Relaxed structures: Pm-3m VRh3(100) on I41/amd YSi2(001)

1 cell of VRh3(100) on 1 of YSi2(001), with [001] along [010]; the film is strained by +4.9% and +4.9% in the plane and −4.3% along its normal. The learned potential PET-MAD placed the film on the substrate, for up to three pairs of terminations. DFT then relaxed up to 6 Å on each side of the interface, with the rest of the substrate held and the rest of the film rigid, and the same atoms of each slab alone.

The interface (12 Rh, 8 Si, 4 V and 4 Y atoms), relaxed in r2SCAN+rVV10:
28
Lattice="3.9527 0 0 0 3.9527 0 0 0 40.32" pbc="T T F"
Si 1.979 3.947 6.755
Y 0.004 1.974 7.851
Si 1.98 3.949 9.043
Si 1.98 1.973 10.292
Y 0 3.951 11.483
Si 1.976 1.976 12.601
Si 0 1.976 13.852
Y 1.978 0.001 15.072
Si 0.003 1.978 16.235
Si 0.004 0.001 17.525
Y 1.981 1.978 18.655
Si 0.005 0.002 19.911
Rh 1.982 0.002 21.155
Rh 0.005 1.978 21.152
V 1.981 1.977 22.922
Rh 0.006 0.003 22.969
Rh 1.982 0.002 24.75
Rh 0.006 1.978 24.755
Rh 0.005 0.002 26.527
V 1.982 1.978 26.527
Rh 1.982 0.002 28.33
Rh 0.005 1.978 28.33
V 1.972 1.98 30.033
Rh 0.008 0 30.123
Rh 0.003 1.975 31.955
Rh 1.981 3.95 31.955
V 1.984 1.979 33.476
Rh 0.003 3.948 33.745

The slab of I41/amd YSi2(001) alone (8 Si and 4 Y atoms), relaxed in r2SCAN+rVV10:
12
Lattice="3.9527 0 0 0 3.9527 0 0 0 26.88" pbc="T T F"
Si 1.979 3.947 6.977
Y 0.004 1.974 8.073
Si 1.98 3.949 9.265
Si 1.98 1.973 10.514
Y 0 3.951 11.705
Si 1.976 1.976 12.822
Si 0 1.976 14.074
Y 1.976 0 15.161
Si 0 1.976 16.368
Si 3.949 3.952 17.642
Y 1.973 1.976 18.815
Si 3.95 0 19.908

The strained slab of Pm-3m VRh3(100) alone (12 Rh and 4 V atoms), relaxed in r2SCAN+rVV10:
16
Lattice="3.9527 0 0 0 3.9527 0 0 0 25.6" pbc="T T F"
Rh 1.987 0.006 6.565
Rh 0.011 1.982 6.565
V 1.988 1.983 8.099
Rh 0.01 0.006 8.241
Rh 1.987 0.005 10.076
Rh 0.01 1.982 10.076
Rh 0.011 0.006 11.801
V 1.987 1.982 11.801
Rh 1.987 0.006 13.604
Rh 0.011 1.982 13.604
V 1.977 1.984 15.307
Rh 0.013 0.004 15.397
Rh 1.986 0.002 17.229
Rh 0.009 1.979 17.229
V 1.99 1.983 18.75
Rh 0.008 3.952 19.019

The interface (12 Rh, 8 Si, 4 V and 4 Y atoms), relaxed in r2SCAN+rVV10:
28
Lattice="3.9527 0 0 0 3.9527 0 0 0 40.32" pbc="T T F"
Si 1.979 3.947 6.808
Y 0.004 1.974 7.904
Si 1.98 3.949 9.096
Si 1.98 1.973 10.345
Y 0 3.951 11.536
Si 1.976 1.976 12.653
Si 0 1.976 13.905
Y 1.976 0.002 15.088
Si 3.952 1.98 16.3
Si 3.952 0.004 17.573
Y 1.975 1.981 18.746
Si 3.952 0.005 19.945
Rh 1.976 0.005 21.219
V 3.951 1.982 21.491
Rh 0 0.005 23.06
Rh 1.976 1.981 23.066
Rh 1.978 0.004 24.892
V 3.947 1.985 24.969
Rh 3.952 0.005 26.679
Rh 1.975 1.982 26.679
Rh 1.975 0.005 28.481
V 3.952 1.982 28.481
Rh 3.95 0.004 30.226
Rh 1.97 1.98 30.226
Rh 1.971 0.002 32.029
V 0.015 1.99 32.157
Rh 0 0.01 33.703
Rh 1.983 1.979 33.703

The strained slab of Pm-3m VRh3(100) alone (12 Rh and 4 V atoms), relaxed in r2SCAN+rVV10:
16
Lattice="3.9527 0 0 0 3.9527 0 0 0 25.6" pbc="T T F"
Rh 1.888 3.903 6.597
V 0.106 2.05 6.891
Rh 3.93 0.04 8.372
Rh 2.026 1.969 8.369
Rh 1.97 0.003 10.229
V 0.04 2.005 10.283
Rh 0.003 0.009 12.003
Rh 1.98 1.985 12.003
Rh 1.98 0.009 13.806
V 0.003 1.985 13.806
Rh 1.975 1.984 15.55
Rh 0.002 0.008 15.551
Rh 1.975 0.005 17.354
V 0.019 1.994 17.482
Rh 0.004 0.014 19.027
Rh 1.987 1.982 19.027
